Relaxed structures: Pm-3m SrTl(111) on R3m Sb2TeSe2(0001)

4 cells of SrTl(111) on 7 of Sb2TeSe2(0001), with [01-1] along [41-50]; the film is strained by −4.6% and −4.6% in the plane and +2.9% along its normal. The learned potential PET-MAD placed the film on the substrate, for up to three pairs of terminations. DFT then relaxed up to 6 Å on each side of the interface, with the rest of the substrate held and the rest of the film rigid, and the same atoms of each slab alone.

The interface (42 Sb, 42 Se, 20 Sr, 21 Te and 20 Tl atoms), relaxed in r2SCAN+rVV10:
145
Lattice="-2.0567 10.6871 0 -8.227 -7.1247 0 0 0 53.76" pbc="T T F"
Se -8.222 -4.75 6.778
Se -6.165 -1.188 6.778
Se -2.052 -1.188 6.778
Se -8.222 2.375 6.778
Se -4.108 2.375 6.778
Se -6.165 5.937 6.778
Se -2.052 5.937 6.778
Sb -6.168 -3.563 8.273
Sb -8.225 0 8.273
Sb -4.111 0 8.273
Sb -10.281 3.562 8.273
Sb -6.168 3.562 8.273
Sb -2.054 3.562 8.273
Sb -4.111 7.124 8.273
Se -8.221 -2.372 10.104
Se -4.108 -2.373 10.104
Se -6.165 1.19 10.104
Se -2.051 1.19 10.104
Se -8.221 4.752 10.104
Se -4.108 4.752 10.104
Se -2.051 8.315 10.104
Sb -8.227 -4.75 11.953
Sb -6.17 -1.188 11.953
Sb -2.057 -1.188 11.953
Sb -8.227 2.375 11.953
Sb -4.114 2.375 11.953
Sb -6.17 5.937 11.953
Sb -2.057 5.937 11.953
Te -6.17 -3.562 13.722
Te -8.227 0 13.722
Te -4.114 0 13.722
Te 0 0 13.722
Te -6.17 3.562 13.722
Te -2.057 3.562 13.722
Te -4.114 7.125 13.722
Se -8.227 -2.375 16.71
Se -4.114 -2.375 16.71
Se -6.17 1.187 16.71
Se -2.057 1.188 16.71
Se -8.227 4.75 16.71
Se -4.114 4.75 16.71
Se -2.057 8.312 16.71
Sb -8.227 -4.75 18.217
Sb -6.17 -1.188 18.217
Sb -2.057 -1.188 18.217
Sb -8.227 2.375 18.217
Sb -4.114 2.375 18.217
Sb -6.17 5.937 18.217
Sb -2.057 5.937 18.217
Se -6.17 -3.562 20.024
Se -8.227 0 20.024
Se -4.114 0 20.024
Se 0 0 20.024
Se -6.17 3.562 20.024
Se -2.057 3.562 20.024
Se -4.114 7.125 20.024
Sb -8.227 -2.375 21.872
Sb -4.114 -2.375 21.872
Sb -6.17 1.187 21.872
Sb -2.057 1.188 21.872
Sb -8.227 4.75 21.872
Sb -4.114 4.75 21.872
Sb -2.057 8.312 21.872
Te -8.227 -4.75 23.641
Te -6.17 -1.188 23.641
Te -2.057 -1.188 23.641
Te -8.227 2.375 23.641
Te -4.114 2.375 23.641
Te -6.17 5.937 23.641
Te -2.057 5.937 23.641
Se -6.17 -3.562 26.629
Se -8.227 0 26.629
Se -4.114 0 26.629
Se 0 0 26.629
Se -6.17 3.562 26.629
Se -2.057 3.562 26.629
Se -4.114 7.125 26.629
Sb -8.227 -2.375 28.136
Sb -4.114 -2.375 28.136
Sb -6.17 1.187 28.136
Sb -2.057 1.188 28.136
Sb -8.227 4.75 28.136
Sb -4.114 4.75 28.136
Sb -2.057 8.312 28.136
Se -1.964 -1.201 29.927
Se -8.229 -4.682 29.964
Se -6.141 -1.167 29.984
Se -8.239 2.424 29.974
Se -4.117 2.406 29.988
Se -6.154 5.936 29.985
Se -2.076 5.895 29.951
Sb -4.079 7.137 31.597
Sb -6.092 -3.639 31.718
Sb -4.182 0.1 31.708
Sb -8.13 0.26 31.719
Sb -8.152 -6.951 31.759
Sb -2.071 3.649 31.867
Sb -6.078 1.876 32.986
Te -4.088 -2.401 33.42
Te -2.077 8.518 33.4
Te -8.104 -2.333 33.538
Te -2.125 1.178 33.641
Te -8.166 4.798 33.622
Te -3.69 5.103 33.787
Te -6.509 0.795 35.621
Sr -8.214 -4.784 35.914
Sr -1.372 6.696 35.886
Sr -5.515 3.954 36.082
Sr -3.971 -1.153 36.335
Tl -4.166 6.958 37.917
Tl -7.321 -2.037 38
Tl -2.968 1.761 37.96
Tl -8.359 3.592 38.003
Sr -6.231 1.068 38.894
Sr -5.158 -4.216 39.007
Sr -1.063 -0.756 38.988
Sr -2.124 4.654 39.119
Tl -8.259 -4.872 39.937
Tl -5.226 4.033 39.928
Tl -9.271 0.489 40.018
Tl -4.141 -1.262 40.091
Sr -7.223 -1.873 41.487
Sr -3.132 1.685 41.469
Sr -8.257 3.448 41.479
Sr -4.149 7.023 41.476
Tl -5.176 -4.263 42.538
Tl -1.062 -0.7 42.538
Tl -6.204 1.081 42.538
Tl -2.091 4.643 42.538
Sr -8.258 -4.859 43.825
Sr -4.144 -1.297 43.825
Sr -9.286 0.485 43.825
Sr -5.173 4.047 43.825
Tl -7.229 -1.89 45.411
Tl -3.115 1.673 45.411
Tl -8.257 3.454 45.411
Tl -4.144 7.016 45.411
Sr -5.172 -4.263 46.502
Sr -1.059 -0.701 46.502
Sr -6.201 1.08 46.502
Sr -2.087 4.643 46.502
Tl -8.26 -4.853 47.205
Tl -4.146 -1.29 47.205
Tl -9.288 0.491 47.205
Tl -5.175 4.053 47.205

The strained slab of Pm-3m SrTl(111) alone (20 Sr and 20 Tl atoms), relaxed in r2SCAN+rVV10:
40
Lattice="-2.0567 10.6871 0 -8.227 -7.1247 0 0 0 24" pbc="T T F"
Sr -8.197 -4.796 6.679
Sr -4.083 -1.233 6.679
Sr -9.225 0.548 6.679
Sr -5.112 4.11 6.679
Tl -7.164 -1.824 7.977
Tl -3.051 1.739 7.977
Tl -8.192 3.52 7.977
Tl -4.079 7.082 7.977
Sr -5.109 -4.204 9.139
Sr -0.996 -0.641 9.139
Sr -6.138 1.14 9.139
Sr -2.024 4.702 9.139
Tl -8.193 -4.797 10.322
Tl -4.079 -1.235 10.322
Tl -9.221 0.546 10.322
Tl -5.107 4.109 10.322
Sr -7.164 -1.831 11.588
Sr -3.05 1.732 11.588
Sr -8.192 3.513 11.588
Sr -4.079 7.075 11.588
Tl -5.106 -4.204 12.653
Tl -0.993 -0.642 12.653
Tl -6.134 1.139 12.653
Tl -2.021 4.702 12.653
Sr -8.188 -4.8 13.941
Sr -4.074 -1.238 13.941
Sr -9.216 0.543 13.941
Sr -5.103 4.106 13.941
Tl -7.159 -1.831 15.526
Tl -3.045 1.731 15.526
Tl -8.187 3.512 15.526
Tl -4.074 7.075 15.526
Sr -5.102 -4.205 16.618
Sr -0.989 -0.642 16.618
Sr -6.131 1.139 16.618
Sr -2.017 4.702 16.618
Tl -8.19 -4.794 17.321
Tl -4.076 -1.232 17.321
Tl -9.218 0.549 17.321
Tl -5.104 4.112 17.321

The interface (42 Sb, 42 Se, 20 Sr, 21 Te and 20 Tl atoms), relaxed in r2SCAN+rVV10:
145
Lattice="-2.0567 10.6871 0 -8.227 -7.1247 0 0 0 53.76" pbc="T T F"
Se -8.222 -4.75 6.815
Se -6.165 -1.188 6.815
Se -2.052 -1.188 6.815
Se -8.222 2.375 6.815
Se -4.108 2.375 6.815
Se -6.165 5.937 6.815
Se -2.052 5.937 6.815
Sb -6.168 -3.563 8.31
Sb -8.225 0 8.31
Sb -4.111 0 8.31
Sb -10.281 3.562 8.31
Sb -6.168 3.562 8.31
Sb -2.054 3.562 8.31
Sb -4.111 7.124 8.31
Se -8.221 -2.372 10.141
Se -4.108 -2.373 10.141
Se -6.165 1.19 10.141
Se -2.051 1.19 10.141
Se -8.221 4.752 10.141
Se -4.108 4.752 10.141
Se -2.051 8.315 10.141
Sb -8.227 -4.75 11.989
Sb -6.17 -1.188 11.989
Sb -2.057 -1.188 11.989
Sb -8.227 2.375 11.989
Sb -4.114 2.375 11.989
Sb -6.17 5.937 11.989
Sb -2.057 5.937 11.989
Te -6.17 -3.562 13.759
Te -8.227 0 13.759
Te -4.114 0 13.759
Te 0 0 13.759
Te -6.17 3.562 13.759
Te -2.057 3.562 13.759
Te -4.114 7.125 13.759
Se -8.227 -2.375 16.747
Se -4.114 -2.375 16.747
Se -6.17 1.187 16.747
Se -2.057 1.188 16.747
Se -8.227 4.75 16.747
Se -4.114 4.75 16.747
Se -2.057 8.312 16.747
Sb -8.227 -4.75 18.254
Sb -6.17 -1.188 18.254
Sb -2.057 -1.188 18.254
Sb -8.227 2.375 18.254
Sb -4.114 2.375 18.254
Sb -6.17 5.937 18.254
Sb -2.057 5.937 18.254
Se -6.17 -3.562 20.061
Se -8.227 0 20.061
Se -4.114 0 20.061
Se 0 0 20.061
Se -6.17 3.562 20.061
Se -2.057 3.562 20.061
Se -4.114 7.125 20.061
Sb -8.227 -2.375 21.908
Sb -4.114 -2.375 21.908
Sb -6.17 1.187 21.908
Sb -2.057 1.188 21.908
Sb -8.227 4.75 21.908
Sb -4.114 4.75 21.908
Sb -2.057 8.312 21.908
Te -8.227 -4.75 23.678
Te -6.17 -1.188 23.678
Te -2.057 -1.188 23.678
Te -8.227 2.375 23.678
Te -4.114 2.375 23.678
Te -6.17 5.937 23.678
Te -2.057 5.937 23.678
Se -6.17 -3.562 26.666
Se -8.227 0 26.666
Se -4.114 0 26.666
Se 0 0 26.666
Se -6.17 3.562 26.666
Se -2.057 3.562 26.666
Se -4.114 7.125 26.666
Sb -8.227 -2.375 28.173
Sb -4.114 -2.375 28.173
Sb -6.17 1.187 28.173
Sb -2.057 1.188 28.173
Sb -8.227 4.75 28.173
Sb -4.114 4.75 28.173
Sb -2.057 8.312 28.173
Se -8.229 -4.778 30.05
Se -6.158 -1.178 30.049
Se -2.079 -1.173 30.043
Se -8.235 2.389 30.049
Se -6.189 5.945 30.045
Se -2.06 5.928 30.045
Se -4.091 2.401 30.06
Sb -6.199 -3.481 31.743
Sb -6.212 3.508 31.74
Sb -4.039 7.114 31.755
Sb -8.239 0.004 31.935
Sb -4.07 0.017 31.87
Sb -0.022 0.042 31.876
Sb -2.07 3.548 31.902
Te -4.077 -2.392 33.603
Te -4.156 4.731 33.64
Te -8.232 4.798 33.627
Te -8.248 -2.339 33.73
Te -6.181 1.158 33.691
Te -2.056 8.326 33.699
Te -2.062 1.197 33.75
Sr -7.118 3.017 36.325
Sr -6.044 -2.346 36.365
Tl -2.865 -1.768 36.442
Sr -2.936 6.418 36.367
Tl -7.198 -5.287 36.517
Tl -3.963 3.382 36.496
Tl -8.1 0.039 36.569
Sr -1.935 1.117 37.231
Tl -6.053 5.899 37.933
Tl -5.144 0.502 38.168
Tl -10.03 2.269 38.215
Tl -0.938 4.233 38.238
Sr -2.999 -1.929 39.649
Sr -6.988 -5.38 39.69
Sr -4.086 3.558 39.684
Sr -8.107 -0.072 39.769
Tl -1.95 1.122 40.845
Tl -6.056 -2.424 40.888
Tl -7.118 2.884 40.894
Tl -2.958 6.445 40.872
Sr -5.027 0.537 42.018
Sr -0.914 4.099 42.018
Sr -6.056 5.881 42.018
Sr -1.942 9.443 42.018
Tl -7.087 -5.399 43.31
Tl -2.974 -1.837 43.31
Tl -8.115 -0.055 43.31
Tl -4.002 3.507 43.31
Sr -6.059 -2.437 44.427
Sr -1.945 1.125 44.427
Sr -7.087 2.907 44.427
Sr -2.974 6.469 44.427
Tl -5.034 0.54 45.594
Tl -0.921 4.102 45.594
Tl -6.063 5.883 45.594
Tl -1.949 9.446 45.594
Sr -7.09 -5.404 46.898
Sr -2.976 -1.841 46.898
Sr -8.118 -0.06 46.898
Sr -4.005 3.502 46.898

The strained slab of Pm-3m SrTl(111) alone (20 Sr and 20 Tl atoms), relaxed in r2SCAN+rVV10:
40
Lattice="-2.0567 10.6871 0 -8.227 -7.1247 0 0 0 24" pbc="T T F"
Tl -7.092 -5.372 6.705
Tl -2.956 -1.816 6.704
Tl -8.097 -0.037 6.713
Tl -3.991 3.519 6.708
Sr -6.044 -2.424 7.382
Sr -1.944 1.138 7.422
Sr -7.088 2.932 7.353
Sr -2.962 6.48 7.365
Tl -5.041 0.549 8.504
Tl -0.906 4.109 8.51
Tl -6.047 5.882 8.506
Tl -1.936 9.441 8.508
Sr -7.081 -5.407 10.093
Sr -2.976 -1.843 10.092
Sr -8.116 -0.061 10.096
Sr -4.003 3.502 10.094
Tl -6.064 -2.448 11.303
Tl -1.948 1.115 11.304
Tl -7.09 2.895 11.301
Tl -2.978 6.459 11.3
Sr -5.03 0.531 12.422
Sr -0.917 4.094 12.422
Sr -6.059 5.875 12.422
Sr -1.945 9.437 12.422
Tl -7.09 -5.405 13.713
Tl -2.977 -1.843 13.713
Tl -8.118 -0.061 13.713
Tl -4.005 3.501 13.713
Sr -6.061 -2.443 14.83
Sr -1.948 1.12 14.83
Sr -7.09 2.901 14.83
Sr -2.976 6.463 14.83
Tl -5.037 0.534 15.998
Tl -0.924 4.096 15.998
Tl -6.065 5.878 15.998
Tl -1.952 9.44 15.998
Sr -7.093 -5.409 17.301
Sr -2.979 -1.847 17.301
Sr -8.121 -0.066 17.301
Sr -4.008 3.497 17.301
